Relaxed surfaces of CdCu2SiS4 (I-42m)

Miller indices refer to the conventional cell with roughly a = 5.5 Å, c = 10.0 Å. A slab's termination, or an adsorbate's site, needn't be the most stable one. Unless it was free, the lattice is the bulk crystal's, which may come from another functional.

A (001) slab (3 Cd, 6 Cu, 12 S and 3 Si atoms), relaxed in r2SCAN:
24
Lattice="5.4567 0 0 0 5.4567 0 0 0 29.7574" pbc="T T F"
Cu 0 2.728 8.207
S 1.29 1.05 8.375
S 4.167 4.406 8.375
Si 0 0 9.745
Cd 2.728 2.728 9.709
S 4.268 1.199 11.083
S 1.189 4.258 11.083
Cu 2.728 0 12.311
Cu 0 2.728 12.318
S 1.537 1.535 13.551
S 3.92 3.922 13.551
Cd 0 0 14.879
Si 2.728 2.728 14.879
S 3.92 1.535 16.206
S 1.537 3.922 16.206
Cu 2.728 0 17.447
Cu 0 2.728 17.44
S 1.189 1.199 18.675
S 4.268 4.258 18.675
Si 0 0 20.012
Cd 2.728 2.728 20.048
S 4.167 1.05 21.383
S 1.29 4.406 21.383
Cu 0 2.728 21.551

A (001) slab (3 Cd, 6 Cu, 12 S and 3 Si atoms), relaxed in r2SCAN with the first 8 atoms held:
24
Lattice="5.4567 0 0 0 5.4567 0 0 0 28.5219" pbc="T T F"
Cu 2.728 0 12.316
Cu 0 2.728 12.316
S 1.536 1.536 13.551
S 3.921 3.921 13.551
Cd 0 0 14.879
Si 2.728 2.728 14.879
S 3.921 1.536 16.206
S 1.536 3.921 16.206
Cu 2.728 0 7.507
Cu 0 2.728 7.507
S 1.186 1.186 8.298
S 4.271 4.271 8.298
Cd 2.728 2.728 9.681
Si 0 0 9.787
S 4.244 1.213 11.043
S 1.213 4.244 11.043
Cu 2.728 0 17.538
Cu 0 2.728 17.538
S 1.209 1.209 18.686
S 4.248 4.248 18.686
Si 0 0 20.071
Cd 2.728 2.728 20.239
S 4.298 1.159 21.352
S 1.159 4.298 21.352

A (105) slab (6 Cd, 12 Cu, 24 S and 6 Si atoms), relaxed in r2SCAN with the first 20 atoms held:
48
Lattice="5.4567 0 0 -2.7284 14.573 0 0 0 27.1987" pbc="T T F"
S 4.264 1.153 11.251
Si 2.728 11.268 11.508
S 1.536 6.809 11.766
Cu 2.728 2.704 11.988
S -1.536 12.851 12.331
Cd 0 8.714 12.468
S 3.921 4.577 12.605
Cu 0 0.15 12.948
S 1.536 10.618 13.17
Si 2.728 6.16 13.428
S 1.536 1.701 13.685
Cu 0 12.169 13.908
S 3.921 7.743 14.251
Cd 0 3.606 14.387
S 1.193 14.042 14.524
Cu 2.728 9.615 14.867
S 1.536 5.51 15.09
Si 2.728 1.052 15.347
S -1.193 11.166 15.604
Cu 0 7.061 15.827
S 4.439 2.51 7.864
Cu 2.759 1.245 8.149
S 1.089 0.084 8.759
S -0.953 6.349 8.975
Cd 3.113 4.375 9.098
Si 0.041 1.776 9.574
S 1.686 11.968 9.76
Cu 0.032 10.661 10.015
S 1.169 3.413 10.422
Cu 3.192 7.298 10.393
Cd 0.024 13.794 10.513
S -1.665 9.568 10.671
Cu -0.19 5.372 10.872
S 3.867 2.694 16.164
Cd 2.76 13.139 16.332
S 1.225 8.927 16.46
Cu 2.512 4.45 16.913
S 1.594 0.423 17.032
Cu 0.298 2.244 17.216
Si 0.038 10.54 17.261
S 4.236 5.994 17.47
S 1.086 12.233 18.073
Cd 2.849 8.051 18.32
S 1.252 3.668 18.632
Si 0.492 5.581 18.615
Cu 2.774 11.104 18.704
S -0.99 9.856 19.032
S 1.215 6.961 19.916
